Relaxed surfaces of Ba2SmSbO6 (Fm-3m)

Miller indices refer to the conventional cell with roughly a = 8.5 Å. A slab's termination, or an adsorbate's site, needn't be the most stable one. Unless it was free, the lattice is the bulk crystal's, which may come from another functional.

A (100) slab (6 Ba, 18 O, 3 Sb and 3 Sm atoms), relaxed in r2SCAN with the first 10 atoms held:
30
Lattice="6.0364 0 0 0 6.0364 0 0 0 26.6157" pbc="T T F"
Sb 0 0 12.168
O 1.407 1.407 12.168
O 4.63 1.407 12.168
Sm 3.018 3.018 12.168
O 1.407 4.63 12.168
O 4.63 4.63 12.168
O 0 0 14.158
Ba 3.018 0 14.303
Ba 0 3.018 14.303
O 3.018 3.018 14.447
Sm 0 0 7.865
O 1.629 1.629 7.955
O 4.408 1.629 7.955
O 1.629 4.408 7.955
O 4.408 4.408 7.955
Sb 3.018 3.018 8.054
Ba 3.018 0 9.972
Ba 0 3.018 9.972
O 3.018 3.018 9.965
O 0 0 10.1
O 1.612 1.612 16.441
O 4.425 1.612 16.441
O 1.612 4.425 16.441
O 4.425 4.425 16.441
Sm 0 0 16.487
Sb 3.018 3.018 16.46
Ba 3.018 0 18.4
Ba 0 3.018 18.4
O 3.018 3.018 18.447
O 0 0 18.709

A (210) slab (12 Ba, 36 O, 6 Sb and 6 Sm atoms), relaxed in r2SCAN with the first 24 atoms held:
60
Lattice="8.5368 0 0 -4.2684 9.5444 0 0 0 27.2533" pbc="T T F"
O 4.268 1.779 11.653
Ba -2.134 6.681 11.718
Ba 2.134 6.681 11.718
O 0 2.038 11.782
O 0 8.655 12.543
Sb 0 3.818 12.672
O 1.989 3.818 12.672
Sm 4.268 3.818 12.672
O 6.547 3.818 12.672
O 4.268 8.525 12.802
Ba 2.134 0.954 13.627
Ba 6.403 0.954 13.627
O 0 5.597 13.562
O 4.268 5.856 13.691
O 0 2.928 14.452
O -2.279 7.636 14.581
Sm 0 7.636 14.581
O 2.279 7.636 14.581
Sb 4.268 7.636 14.581
O 4.268 2.799 14.711
Ba -2.134 4.772 15.536
Ba 2.134 4.772 15.536
O 4.268 9.415 15.471
O 4.268 0.129 15.6
O 4.206 3.889 8.225
Ba 2.179 8.919 8.155
O 2.213 5.832 8.589
O -0.47 1.188 8.814
O -2.318 5.682 8.891
O 4.465 0.87 9.039
Sb 4.211 5.645 8.958
Sm -0.056 5.81 8.956
O 4.143 7.542 9.44
Ba 2.381 2.539 9.516
Ba 6.317 2.785 9.812
O 0.09 7.683 9.913
Sm 0.068 0.045 10.673
O 2.323 0.006 10.791
O -0.014 4.725 10.813
O 4.146 5.07 10.792
Sb 0.029 9.521 10.774
O 2.024 9.421 10.864
O 2.245 2.032 16.39
O 4.283 6.729 16.441
Sb 4.24 1.932 16.479
O 6.214 1.903 16.462
O 0.122 6.384 16.462
Sm -0.068 1.864 16.58
O 4.178 3.77 17.34
Ba -2.049 8.668 17.441
Ba 1.887 8.914 17.738
O 0.126 3.911 17.813
O 4.071 1.039 18.214
Sm 4.325 5.643 18.298
Sb 0.057 5.808 18.295
O 0.47 0.721 18.44
O -1.951 5.771 18.362
O 2.055 5.621 18.664
O 0.063 7.564 19.028
Ba 2.089 2.534 19.098

A (311) slab (8 Ba, 24 O, 4 Sb and 4 Sm atoms), relaxed in r2SCAN with the first 15 atoms held:
40
Lattice="6.0364 0 0 -3.0182 10.0103 0 0 0 26.0958" pbc="T T F"
Sm 0 5.46 11.161
O 3.018 1.882 11.674
Ba 0 1.82 11.805
O -1.611 6.918 11.848
O 1.611 6.918 11.848
Sb 3.018 8.19 12.448
O -1.611 9.463 13.048
O 1.611 9.463 13.048
Ba 3.018 4.55 13.092
O 0 4.488 13.222
Sm 3.018 0.91 13.735
O 3.018 7.342 14.248
O 1.407 2.368 14.422
O 4.63 2.368 14.422
Ba 0 7.28 14.378
O 2.864 8.245 7.714
O 3.096 3.762 8.197
Ba -0.091 3.875 8.166
Sm 0.03 0.074 8.606
O -0.094 6.128 9.068
Ba 3.008 6.314 9.103
O 1.79 1.27 9.267
O 4.551 1.51 9.354
Sb 3.032 2.728 9.839
O 1.479 3.819 10.518
Ba 0.022 9.129 10.512
O 4.385 3.957 10.68
O 3.023 9.108 10.668
Sb -0.006 3.672 15.065
Ba -0.005 0.242 15.568
O -1.487 4.932 15.656
O 1.46 4.956 15.658
O 3.003 0.14 15.9
Sm 3.016 6.449 16.239
O 0.042 2.638 16.73
Ba 2.945 2.728 16.846
O -1.481 8.001 17.031
O 1.503 8.037 17.035
Sb -0.002 9.077 17.488
O 2.991 0.406 18.746

A (111) slab (12 Ba, 36 O, 6 Sb and 6 Sm atoms), relaxed in r2SCAN:
60
Lattice="6.0364 0 0 0 10.4554 0 0 0 30.5862" pbc="T T F"
Sm 0 0.015 8.076
O 1.576 0.958 9.033
O 4.46 0.958 9.033
Ba 0 3.813 9.246
O 0 8.703 9.195
O 1.434 6.193 9.308
O 4.602 6.193 9.308
Ba 3.018 8.272 9.335
O 3.018 3.394 9.366
Sb 3.018 1.72 10.295
Sb 0 6.963 10.362
Ba 3.018 5.136 11.348
O 3.018 10.438 11.251
O 1.578 2.384 11.548
O 4.459 2.384 11.548
O 0 5.3 11.512
O 1.383 7.814 11.534
O 4.653 7.814 11.534
Ba 0 10.451 11.673
Sm 0 3.461 12.851
Sm 3.018 8.725 12.851
Ba 3.018 1.784 14.049
Ba 0 6.907 14.036
O 1.605 4.477 14.109
O 4.431 4.477 14.109
O 1.411 9.795 14.05
O 4.625 9.795 14.05
O 0 1.738 14.339
O 3.018 6.95 14.262
Sb 0 0 15.293
Sb 3.018 5.228 15.293
O 0 8.718 16.247
O 3.018 3.505 16.325
O 1.411 0.661 16.536
O 4.625 0.661 16.536
O 1.605 5.979 16.477
O 4.431 5.979 16.477
Ba 3.018 8.671 16.537
Ba 0 3.548 16.55
Sm 3.018 1.73 17.735
Sm 0 6.995 17.735
Ba 0 0.004 18.914
O 1.578 8.071 19.038
O 4.459 8.071 19.038
O 1.383 2.641 19.052
O 4.653 2.641 19.052
O 0 5.155 19.074
Ba 3.018 5.32 19.238
O 3.018 0.018 19.335
Sb 0 3.493 20.224
Sb 3.018 8.735 20.291
O 3.018 7.061 21.22
Ba 3.018 2.183 21.251
O 1.434 4.262 21.279
O 4.602 4.262 21.279
Ba 0 6.643 21.34
O 0 1.753 21.392
O 1.576 9.497 21.554
O 4.46 9.497 21.554
Sm 0 10.44 22.51
